Relaxed structures from a DFT study of Ge on Zr's site at the coherent twin boundary through the cations on (111) in ZrN (Fm-3m)

They can include metastable forms and reference structures, such as a clean host or a free molecule. Learned potentials proposed many of the starting structures, and made any amorphous part.

A guest at one site (GeN126Zr125), relaxed in r2SCAN:
252
Lattice="9.7285 0 0 -4.8643 8.4252 0 0 0 37.2119" pbc="T T T"
Zr 1.621 0.936 1.264
Zr 4.864 0.938 1.269
Zr 8.107 0.938 1.269
Zr -0.002 3.743 1.269
Zr 3.245 3.743 1.269
Zr 6.486 3.745 1.266
Zr -1.624 6.552 1.269
Zr 1.621 6.553 1.255
Zr 4.866 6.552 1.269
N 0.004 1.87 2.587
N 3.239 1.87 2.587
N 6.486 1.874 2.579
N -1.623 4.68 2.579
N 1.621 4.677 2.577
N 4.866 4.68 2.579
N -3.243 7.494 2.587
N -0.003 7.491 2.577
N 3.246 7.491 2.577
Zr 0.003 0.002 3.913
Zr 3.24 0.002 3.913
Zr 6.486 0 3.889
Zr 1.621 2.805 3.913
Zr 4.87 2.812 3.901
Zr 8.102 2.812 3.901
Zr 0 5.617 3.889
Zr 3.243 5.617 3.889
Zr 6.486 5.61 3.901
N 1.621 6.553 5.198
N 1.621 0.936 5.254
N 4.86 0.945 5.253
N 8.112 0.945 5.253
N -0.005 3.736 5.253
N 3.248 3.736 5.253
N 6.486 3.745 5.261
N -1.631 6.552 5.253
N 4.874 6.552 5.253
Zr 1.621 4.713 6.535
Zr 0.028 7.473 6.535
Zr 3.215 7.473 6.535
Zr 0.016 1.863 6.596
Zr 3.227 1.863 6.596
Zr 6.486 1.87 6.565
Zr -1.62 4.682 6.565
Zr 4.863 4.682 6.565
Zr -3.243 7.507 6.596
N -1.617 2.806 7.847
N 4.86 2.806 7.847
N 1.621 2.923 7.776
N -3.243 5.622 7.847
N 0.003 5.619 7.844
N 3.24 5.619 7.844
N -1.522 8.368 7.776
N 1.621 8.421 7.844
N 4.765 8.368 7.776
Ge 1.621 0.936 9.247
Zr 4.856 0.92 9.247
Zr 8.115 0.92 9.247
Zr 0.018 3.746 9.247
Zr 3.225 3.746 9.247
Zr 6.486 3.745 9.247
Zr -1.611 6.568 9.247
Zr 1.621 6.553 9.247
Zr 4.854 6.568 9.247
N -1.617 2.806 10.647
N 4.86 2.806 10.647
N -3.243 5.622 10.647
N 0.003 5.619 10.65
N 3.24 5.619 10.65
N 1.621 8.421 10.65
N 1.621 2.923 10.718
N -1.522 8.368 10.718
N 4.765 8.368 10.718
Zr 0.016 1.863 11.898
Zr 3.227 1.863 11.898
Zr 6.486 1.87 11.929
Zr -1.62 4.682 11.929
Zr 4.863 4.682 11.929
Zr -3.243 7.507 11.898
Zr 1.621 4.713 11.959
Zr 0.028 7.473 11.959
Zr 3.215 7.473 11.959
N 1.621 0.936 13.24
N 4.86 0.945 13.241
N 8.112 0.945 13.241
N -0.005 3.736 13.241
N 3.248 3.736 13.241
N 6.486 3.745 13.233
N -1.631 6.552 13.241
N 4.874 6.552 13.241
N 1.621 6.553 13.296
Zr 0.003 0.002 14.581
Zr 3.24 0.002 14.581
Zr 6.486 0 14.605
Zr 1.621 2.805 14.581
Zr 4.87 2.812 14.593
Zr 8.102 2.812 14.593
Zr 0 5.617 14.605
Zr 3.243 5.617 14.605
Zr 6.486 5.61 14.593
N 0.004 1.87 15.907
N 3.239 1.87 15.907
N 6.486 1.874 15.915
N -1.623 4.68 15.915
N 1.621 4.677 15.917
N 4.866 4.68 15.915
N -3.243 7.494 15.907
N -0.003 7.491 15.917
N 3.246 7.491 15.917
Zr 1.621 0.936 17.23
Zr 4.864 0.938 17.225
Zr 8.107 0.938 17.225
Zr -0.002 3.743 17.225
Zr 3.245 3.743 17.225
Zr 6.486 3.745 17.227
Zr -1.624 6.552 17.225
Zr 1.621 6.553 17.239
Zr 4.866 6.552 17.225
N 6.486 0.002 18.555
N -1.622 2.809 18.555
N 1.621 2.81 18.552
N 4.864 2.809 18.555
N -3.243 5.617 18.555
N -0.001 5.616 18.555
N 3.244 5.616 18.555
N -1.62 8.424 18.552
N 4.863 8.424 18.552
Zr 0.001 1.872 19.88
Zr 3.242 1.872 19.88
Zr 6.486 1.87 19.882
Zr -1.62 4.682 19.882
Zr 1.621 4.679 19.882
Zr 4.863 4.682 19.882
Zr -3.243 7.49 19.88
Zr -0.001 7.49 19.882
Zr 3.244 7.49 19.882
N 1.621 0.936 21.195
N 4.863 0.937 21.195
N 8.108 0.937 21.195
N 0 3.743 21.195
N 3.243 3.743 21.195
N 6.486 3.745 21.192
N -1.622 6.554 21.195
N 1.621 6.553 21.192
N 4.865 6.554 21.195
Zr -0.001 0 22.513
Zr 3.243 0 22.513
Zr -1.622 2.809 22.514
Zr 1.621 2.809 22.513
Zr 4.865 2.809 22.514
Zr -3.243 5.616 22.514
Zr 0.001 5.617 22.514
Zr 3.242 5.617 22.514
Zr 1.621 8.424 22.514
N 0.001 1.872 23.864
N 3.242 1.872 23.864
N 6.486 1.873 23.865
N -1.622 4.68 23.865
N 1.621 4.68 23.866
N 4.865 4.68 23.865
N -3.243 7.49 23.864
N 0 7.489 23.866
N 3.243 7.489 23.866
Zr 1.621 0.936 25.174
Zr 4.864 0.937 25.173
Zr 8.107 0.937 25.173
Zr 0 3.744 25.173
Zr 3.243 3.744 25.173
Zr 6.486 3.745 25.172
Zr -1.622 6.553 25.173
Zr 1.621 6.553 25.173
Zr 4.865 6.553 25.173
N 0 0 26.452
N 3.243 0 26.452
N 6.486 -0.001 26.452
N -1.622 2.809 26.452
N 1.621 2.809 26.452
N 4.865 2.809 26.452
N -3.243 5.616 26.452
N 0.001 5.617 26.452
N 3.242 5.617 26.452
Zr 0 1.872 27.853
Zr 3.243 1.872 27.853
Zr 6.486 1.872 27.853
Zr -1.621 4.681 27.853
Zr 1.621 4.68 27.853
Zr 4.864 4.681 27.853
Zr -3.243 7.489 27.853
Zr 0 7.489 27.853
Zr 3.243 7.489 27.853
N 0 0 29.254
N 3.243 0 29.254
N 6.486 -0.001 29.254
N -1.622 2.809 29.254
N 1.621 2.809 29.254
N 4.865 2.809 29.254
N -3.243 5.616 29.254
N 0.001 5.617 29.254
N 3.242 5.617 29.254
Zr 1.621 0.936 30.532
Zr 4.864 0.937 30.533
Zr 8.107 0.937 30.533
Zr 0 3.744 30.533
Zr 3.243 3.744 30.533
Zr 6.486 3.745 30.534
Zr -1.622 6.553 30.533
Zr 1.621 6.553 30.533
Zr 4.865 6.553 30.533
N 0.001 1.872 31.841
N 3.242 1.872 31.841
N 6.486 1.873 31.841
N -1.622 4.68 31.841
N 1.621 4.68 31.84
N 4.865 4.68 31.841
N -3.243 7.49 31.841
N 0 7.489 31.84
N 3.243 7.489 31.84
Zr -0.001 0 33.193
Zr 3.243 0 33.193
Zr -1.622 2.809 33.192
Zr 1.621 2.809 33.193
Zr 4.865 2.809 33.192
Zr -3.243 5.616 33.192
Zr 0.001 5.617 33.192
Zr 3.242 5.617 33.192
Zr 1.621 8.424 33.192
N 1.621 0.936 34.511
N 4.863 0.937 34.511
N 8.108 0.937 34.511
N 0 3.743 34.511
N 3.243 3.743 34.511
N 6.486 3.745 34.514
N -1.622 6.554 34.511
N 1.621 6.553 34.514
N 4.865 6.554 34.511
Zr 0.001 1.872 35.825
Zr 3.242 1.872 35.825
Zr 6.486 1.87 35.824
Zr -1.62 4.682 35.824
Zr 1.621 4.679 35.823
Zr 4.863 4.682 35.824
Zr -3.243 7.49 35.825
Zr -0.001 7.49 35.823
Zr 3.244 7.49 35.823
N 6.486 0.002 37.151
N -1.622 2.809 37.15
N 1.621 2.81 37.153
N 4.864 2.809 37.15
N -3.243 5.617 37.15
N -0.001 5.616 37.151
N 3.244 5.616 37.151
N -1.62 8.424 37.153
N 4.863 8.424 37.153

A guest at one site (GeN126Zr125), relaxed in r2SCAN:
252
Lattice="9.7285 0 0 -4.8643 8.4252 0 0 0 37.2119" pbc="T T T"
Zr 1.62 0.937 1.262
Zr 4.862 0.939 1.268
Zr 8.106 0.94 1.268
Zr -0.003 3.744 1.268
Zr 3.244 3.745 1.265
Zr 6.484 3.746 1.263
Zr -1.625 6.554 1.268
Zr 1.622 6.553 1.253
Zr 4.865 6.552 1.265
N 0.002 1.872 2.583
N 3.238 1.872 2.586
N 6.486 1.877 2.576
N -1.625 4.679 2.576
N 1.62 4.678 2.576
N 4.864 4.681 2.578
N -3.245 7.493 2.586
N -0.006 7.493 2.572
N 3.245 7.492 2.576
Zr 0.002 0.005 3.909
Zr 3.237 0.004 3.914
Zr 6.478 0.001 3.884
Zr 1.619 2.804 3.909
Zr 4.871 2.81 3.902
Zr 8.102 2.812 3.901
Zr -0.004 5.624 3.884
Zr 3.242 5.618 3.893
Zr 6.488 5.611 3.902
N 8.114 0.944 5.247
N -0.003 3.736 5.246
N 3.248 3.738 5.249
N 1.612 6.558 5.194
N 4.873 6.552 5.249
N 1.62 0.937 5.254
N 4.859 0.945 5.256
N 6.484 3.746 5.257
N -1.631 6.553 5.255
Zr 1.62 4.716 6.528
Zr 0.028 7.473 6.535
Zr 3.212 7.473 6.528
Zr 0.031 1.855 6.612
Zr 3.225 1.887 6.579
Zr 6.495 1.872 6.557
Zr -1.617 4.673 6.557
Zr 4.864 4.681 6.57
Zr -3.264 7.498 6.579
N -1.595 2.793 7.849
N 4.865 2.807 7.847
N 1.599 2.935 7.763
N -3.241 5.617 7.847
N 0.011 5.617 7.842
N 3.248 5.614 7.845
N -1.509 8.36 7.8
N 1.627 8.416 7.842
N 4.744 8.382 7.764
Ge 2.025 0.702 9.247
Zr 4.915 0.933 9.247
Zr 8.115 0.898 9.247
Zr 3.215 3.721 9.247
Zr 6.502 3.735 9.247
Zr 0.037 3.758 9.247
Zr -1.593 6.511 9.247
Zr 1.641 6.542 9.247
Zr 4.872 6.589 9.247
N -1.595 2.793 10.644
N 4.865 2.807 10.646
N -3.241 5.617 10.646
N 3.248 5.614 10.649
N 1.599 2.935 10.73
N 0.011 5.617 10.651
N -1.509 8.36 10.693
N 1.627 8.416 10.651
N 4.744 8.382 10.73
Zr 0.031 1.855 11.881
Zr 3.225 1.887 11.914
Zr 6.495 1.872 11.936
Zr -1.617 4.673 11.936
Zr 4.864 4.681 11.923
Zr -3.264 7.498 11.915
Zr 1.62 4.716 11.965
Zr 0.028 7.473 11.958
Zr 3.212 7.473 11.965
N 1.62 0.937 13.239
N 4.859 0.945 13.238
N 8.114 0.944 13.247
N -0.003 3.736 13.247
N 3.248 3.738 13.244
N 6.484 3.746 13.236
N -1.631 6.553 13.238
N 4.873 6.552 13.244
N 1.612 6.558 13.3
Zr 0.002 0.005 14.584
Zr 3.237 0.004 14.579
Zr 6.478 0.001 14.609
Zr 1.619 2.804 14.584
Zr 4.871 2.81 14.591
Zr 8.102 2.812 14.592
Zr -0.004 5.624 14.609
Zr 3.242 5.618 14.6
Zr 6.488 5.611 14.591
N 0.002 1.872 15.91
N 3.238 1.872 15.907
N 6.486 1.877 15.917
N -1.625 4.679 15.917
N 1.62 4.678 15.917
N 4.864 4.681 15.915
N -3.245 7.493 15.907
N -0.006 7.493 15.921
N 3.245 7.492 15.917
Zr 1.62 0.937 17.231
Zr 4.862 0.939 17.225
Zr 8.106 0.94 17.226
Zr -0.003 3.744 17.226
Zr 3.244 3.745 17.228
Zr 6.484 3.746 17.23
Zr -1.625 6.554 17.225
Zr 1.622 6.553 17.24
Zr 4.865 6.552 17.228
N 3.243 0 18.555
N 6.484 0.003 18.555
N 9.725 0.001 18.553
N -1.622 2.809 18.556
N 1.619 2.811 18.553
N 4.864 2.809 18.556
N -3.243 5.618 18.556
N -0.003 5.618 18.555
N 3.243 5.617 18.556
Zr -0.001 1.873 19.882
Zr 3.241 1.874 19.881
Zr 6.484 1.872 19.883
Zr -1.622 4.682 19.883
Zr 1.621 4.681 19.882
Zr 4.861 4.683 19.882
Zr -3.245 7.491 19.881
Zr -0.003 7.491 19.886
Zr 3.243 7.49 19.882
N 1.621 0.937 21.195
N 4.861 0.938 21.195
N 8.107 0.937 21.195
N -0.001 3.745 21.195
N 3.242 3.745 21.195
N 6.483 3.746 21.193
N -1.624 6.555 21.195
N 1.62 6.554 21.193
N 4.864 6.554 21.195
Zr 3.242 0.001 22.514
Zr 6.485 0.001 22.514
Zr 9.727 0.001 22.514
Zr 1.62 2.81 22.514
Zr 4.864 2.808 22.514
Zr 8.104 2.81 22.514
Zr -3.243 5.618 22.514
Zr -0.001 5.617 22.514
Zr 3.24 5.619 22.515
N -0.001 1.873 23.865
N 3.24 1.874 23.864
N 6.485 1.874 23.865
N -1.623 4.681 23.865
N 1.62 4.681 23.867
N 4.863 4.682 23.864
N -3.245 7.491 23.864
N -0.001 7.49 23.865
N 3.242 7.491 23.867
Zr 1.621 0.937 25.174
Zr 4.863 0.938 25.172
Zr 8.105 0.937 25.173
Zr -0.002 3.746 25.173
Zr 3.242 3.745 25.173
Zr 6.484 3.746 25.172
Zr -1.623 6.554 25.172
Zr 1.619 6.554 25.172
Zr 4.864 6.554 25.173
N -0.002 0.001 26.451
N 3.242 0.001 26.452
N 6.484 0.001 26.452
N 1.62 2.81 26.451
N 4.863 2.81 26.452
N 8.105 2.81 26.451
N -0.001 5.618 26.452
N 3.241 5.618 26.451
N 6.484 5.617 26.452
Zr -0.002 1.874 27.853
Zr 3.242 1.874 27.853
Zr 6.484 1.873 27.853
Zr -1.622 4.682 27.853
Zr 1.62 4.682 27.853
Zr 4.863 4.682 27.853
Zr -3.244 7.49 27.853
Zr -0.001 7.49 27.853
Zr 3.242 7.49 27.853
N -0.002 0.001 29.254
N 3.242 0.001 29.253
N 6.484 0.001 29.253
N 1.62 2.81 29.254
N 4.863 2.81 29.253
N 8.105 2.81 29.254
N -0.001 5.618 29.253
N 3.241 5.618 29.254
N 6.484 5.617 29.253
Zr 1.621 0.937 30.531
Zr 4.863 0.938 30.533
Zr 8.105 0.937 30.532
Zr -0.002 3.746 30.532
Zr 3.242 3.745 30.532
Zr 6.484 3.746 30.533
Zr -1.623 6.554 30.533
Zr 1.619 6.554 30.533
Zr 4.864 6.554 30.532
N -0.001 1.873 31.84
N 3.24 1.874 31.841
N 6.485 1.874 31.84
N -1.623 4.681 31.84
N 1.62 4.681 31.838
N 4.863 4.682 31.841
N -3.245 7.491 31.841
N -0.001 7.49 31.84
N 3.242 7.491 31.838
Zr 3.242 0.001 33.191
Zr 6.485 0.001 33.191
Zr 9.727 0.001 33.191
Zr 1.62 2.81 33.192
Zr 4.864 2.808 33.191
Zr 8.104 2.81 33.191
Zr -3.243 5.618 33.191
Zr -0.001 5.617 33.191
Zr 3.24 5.619 33.19
N 1.621 0.937 34.51
N 4.861 0.938 34.511
N 8.107 0.937 34.51
N -0.001 3.745 34.51
N 3.242 3.745 34.51
N 6.483 3.746 34.512
N -1.624 6.555 34.51
N 1.62 6.554 34.512
N 4.864 6.554 34.51
Zr -0.001 1.873 35.823
Zr 3.241 1.874 35.824
Zr 6.484 1.872 35.822
Zr -1.622 4.682 35.822
Zr 1.621 4.681 35.823
Zr 4.861 4.683 35.823
Zr -3.245 7.491 35.825
Zr -0.003 7.491 35.819
Zr 3.243 7.49 35.823
N 6.484 0.003 37.15
N -1.622 2.809 37.149
N 4.864 2.809 37.149
N -3.243 5.618 37.149
N -0.003 5.618 37.15
N 3.243 5.617 37.149
N 3.243 0 37.151
N 9.725 0.001 37.152
N 1.619 2.811 37.152

A guest at one site (GeN126Zr125), relaxed in r2SCAN:
252
Lattice="9.7285 0 0 -4.8643 8.4252 0 0 0 37.2119" pbc="T T T"
Zr 1.627 0.943 1.28
Zr 4.855 0.943 1.279
Zr 8.105 0.937 1.271
Zr -0.005 3.749 1.274
Zr 3.241 3.738 1.279
Zr 6.487 3.749 1.274
Zr -1.623 6.552 1.274
Zr 1.621 6.556 1.271
Zr 4.862 6.556 1.271
N 3.241 7.491 2.545
N 0.005 1.876 2.595
N 3.241 1.875 2.603
N 6.478 1.876 2.595
N -1.623 4.683 2.59
N 1.622 4.677 2.595
N 4.86 4.677 2.595
N -3.24 7.497 2.595
N -0.006 7.497 2.595
Zr 3.241 0.012 3.922
Zr -1.623 2.815 3.91
Zr 1.627 2.806 3.922
Zr 4.855 2.806 3.922
Zr -3.241 5.617 3.909
Zr -0.005 5.617 3.909
Zr 3.241 5.662 3.877
Zr 1.657 8.406 3.877
Zr 4.825 8.406 3.877
N 1.566 0.908 5.219
N 4.916 0.908 5.219
N 3.241 3.808 5.219
N 8.105 0.94 5.255
N 0.003 3.745 5.263
N 6.48 3.745 5.263
N -1.623 6.561 5.263
N 1.619 6.555 5.255
N 4.863 6.555 5.255
Zr 0.006 1.873 6.568
Zr 6.476 1.873 6.569
Zr -1.623 4.683 6.577
Zr 1.625 4.678 6.569
Zr 4.857 4.678 6.569
Zr -3.242 7.5 6.569
Zr -0.004 7.5 6.569
Zr 3.241 7.492 6.564
Ge 3.241 1.876 6.709
N 0 0.004 7.849
N 6.482 0.004 7.849
N 1.615 2.814 7.847
N 4.867 2.814 7.846
N 3.241 5.618 7.849
N -1.623 8.422 7.847
N -1.623 2.81 7.851
N -3.245 5.62 7.851
N -0.001 5.62 7.851
Zr 8.105 0.936 9.248
Zr 1.622 6.557 9.248
Zr 4.86 6.557 9.248
Zr 1.618 0.938 9.255
Zr 4.865 0.937 9.255
Zr 3.241 3.75 9.255
Zr -0.018 3.757 9.268
Zr 6.501 3.757 9.268
Zr -1.623 6.536 9.268
N 0 0.003 10.657
N 6.483 0.003 10.657
N 1.616 2.813 10.653
N 4.867 2.813 10.653
N 8.105 2.804 10.66
N 0.004 5.623 10.66
N 3.241 5.618 10.657
N 6.478 5.623 10.66
N -1.623 8.423 10.653
Zr -0.002 1.876 11.927
Zr 3.241 1.875 11.922
Zr 6.485 1.876 11.927
Zr -1.623 4.683 11.941
Zr 1.619 4.683 11.927
Zr 4.864 4.683 11.928
Zr -3.244 7.491 11.927
Zr -0.002 7.491 11.928
Zr 3.241 7.492 11.935
N 1.619 0.939 13.239
N 4.863 0.939 13.239
N 8.106 0.94 13.24
N 0 3.746 13.241
N 3.241 3.748 13.239
N 6.483 3.746 13.24
N -1.623 6.557 13.24
N 1.619 6.555 13.24
N 4.864 6.555 13.24
Zr -0.001 0.003 14.596
Zr 3.241 0.001 14.594
Zr 6.484 0.003 14.596
Zr 1.619 2.812 14.594
Zr 4.864 2.812 14.594
Zr 8.105 2.808 14.595
Zr 0.001 5.621 14.595
Zr 3.241 5.619 14.596
Zr 6.482 5.621 14.595
N -0.001 1.875 15.913
N 3.241 1.875 15.911
N 6.484 1.875 15.913
N -1.623 4.683 15.91
N 1.62 4.683 15.913
N 4.863 4.683 15.913
N -3.244 7.492 15.913
N -0.002 7.492 15.913
N 3.241 7.492 15.912
Zr 1.62 0.939 17.223
Zr 4.862 0.939 17.223
Zr 8.106 0.94 17.224
Zr -0.002 3.747 17.225
Zr 3.241 3.747 17.223
Zr 6.484 3.747 17.225
Zr -1.623 6.556 17.225
Zr 1.619 6.555 17.224
Zr 4.864 6.555 17.224
N -0.002 0.002 18.553
N 3.241 0.003 18.553
N 6.484 0.002 18.553
N -1.623 2.811 18.554
N 1.621 2.811 18.553
N 4.862 2.811 18.553
N -3.244 5.619 18.554
N -0.002 5.619 18.554
N 3.241 5.62 18.553
Zr -0.002 1.875 19.882
Zr 3.241 1.875 19.881
Zr 6.484 1.875 19.882
Zr -1.623 4.683 19.882
Zr 1.62 4.683 19.882
Zr 4.863 4.683 19.882
Zr -3.244 7.492 19.882
Zr -0.002 7.492 19.882
Zr 3.241 7.492 19.884
N 1.62 0.939 21.194
N 4.863 0.939 21.194
N 8.106 0.939 21.194
N -0.002 3.747 21.194
N 3.241 3.747 21.194
N 6.484 3.747 21.194
N -1.623 6.555 21.194
N 1.62 6.556 21.194
N 4.863 6.556 21.194
Zr -0.001 0.003 22.514
Zr 3.241 0.003 22.514
Zr 6.484 0.003 22.514
Zr -1.623 2.811 22.514
Zr 1.62 2.811 22.514
Zr 4.862 2.811 22.514
Zr -3.244 5.619 22.514
Zr -0.002 5.619 22.514
Zr 3.241 5.619 22.514
N -0.001 1.875 23.866
N 3.241 1.875 23.867
N 6.484 1.875 23.866
N -1.623 4.683 23.865
N 1.62 4.683 23.866
N 4.862 4.683 23.866
N -3.244 7.492 23.866
N -0.002 7.492 23.866
N 3.241 7.492 23.866
Zr 1.62 0.939 25.174
Zr 4.863 0.939 25.174
Zr 8.106 0.939 25.173
Zr -0.002 3.747 25.173
Zr 3.241 3.747 25.174
Zr 6.484 3.747 25.173
Zr -1.623 6.555 25.173
Zr 1.62 6.556 25.174
Zr 4.863 6.556 25.173
N -0.002 0.003 26.454
N 3.241 0.003 26.454
N 6.484 0.003 26.454
N -1.623 2.811 26.454
N 1.62 2.811 26.454
N 4.862 2.811 26.454
N -3.244 5.619 26.454
N -0.002 5.619 26.454
N 3.241 5.62 26.454
Zr -0.002 1.875 27.856
Zr 3.241 1.875 27.856
Zr 6.484 1.875 27.856
Zr -1.623 4.683 27.856
Zr 1.62 4.683 27.856
Zr 4.863 4.683 27.856
Zr -3.245 7.492 27.856
Zr -0.001 7.492 27.856
Zr 3.241 7.492 27.856
N -0.002 0.002 29.256
N 3.241 0.003 29.258
N 6.485 0.002 29.256
N -1.623 2.811 29.257
N 1.62 2.811 29.258
N 4.863 2.811 29.258
N -3.245 5.62 29.257
N -0.001 5.62 29.257
N 3.241 5.62 29.256
Zr 1.618 0.938 30.535
Zr 4.865 0.938 30.535
Zr 8.106 0.94 30.536
Zr -0.001 3.747 30.534
Zr 3.241 3.749 30.534
Zr 6.483 3.747 30.534
Zr -1.623 6.556 30.533
Zr 1.619 6.555 30.536
Zr 4.864 6.555 30.536
N 0 1.876 31.844
N 3.241 1.875 31.844
N 6.482 1.876 31.844
N -1.623 4.683 31.846
N 1.62 4.681 31.844
N 4.863 4.681 31.844
N -3.243 7.492 31.844
N -0.003 7.493 31.844
N 3.241 7.491 31.846
Zr -0.001 0.003 33.196
Zr 3.241 0 33.198
Zr 6.483 0.003 33.196
Zr 1.618 2.812 33.198
Zr 4.865 2.812 33.198
Zr 8.106 2.806 33.199
Zr 0.003 5.622 33.199
Zr 3.241 5.618 33.196
Zr 6.48 5.622 33.199
N 1.619 0.938 34.516
N 4.863 0.938 34.516
N 8.105 0.942 34.517
N -0.002 3.747 34.515
N 3.241 3.748 34.516
N 6.485 3.747 34.515
N -1.623 6.555 34.515
N 1.617 6.554 34.517
N 4.866 6.554 34.517
Zr 0 1.877 35.83
Zr 3.241 1.875 35.833
Zr 6.482 1.877 35.83
Zr -1.623 4.683 35.825
Zr 1.619 4.681 35.83
Zr 4.864 4.681 35.83
Zr -3.242 7.492 35.83
Zr -0.004 7.492 35.83
Zr 3.241 7.492 35.81
N 0 0.003 37.154
N 3.241 0.001 37.159
N 6.483 0.003 37.154
N -1.623 2.81 37.155
N 1.618 2.812 37.159
N 4.864 2.812 37.159
N -3.245 5.62 37.155
N -0.001 5.62 37.155
N 3.241 5.618 37.154
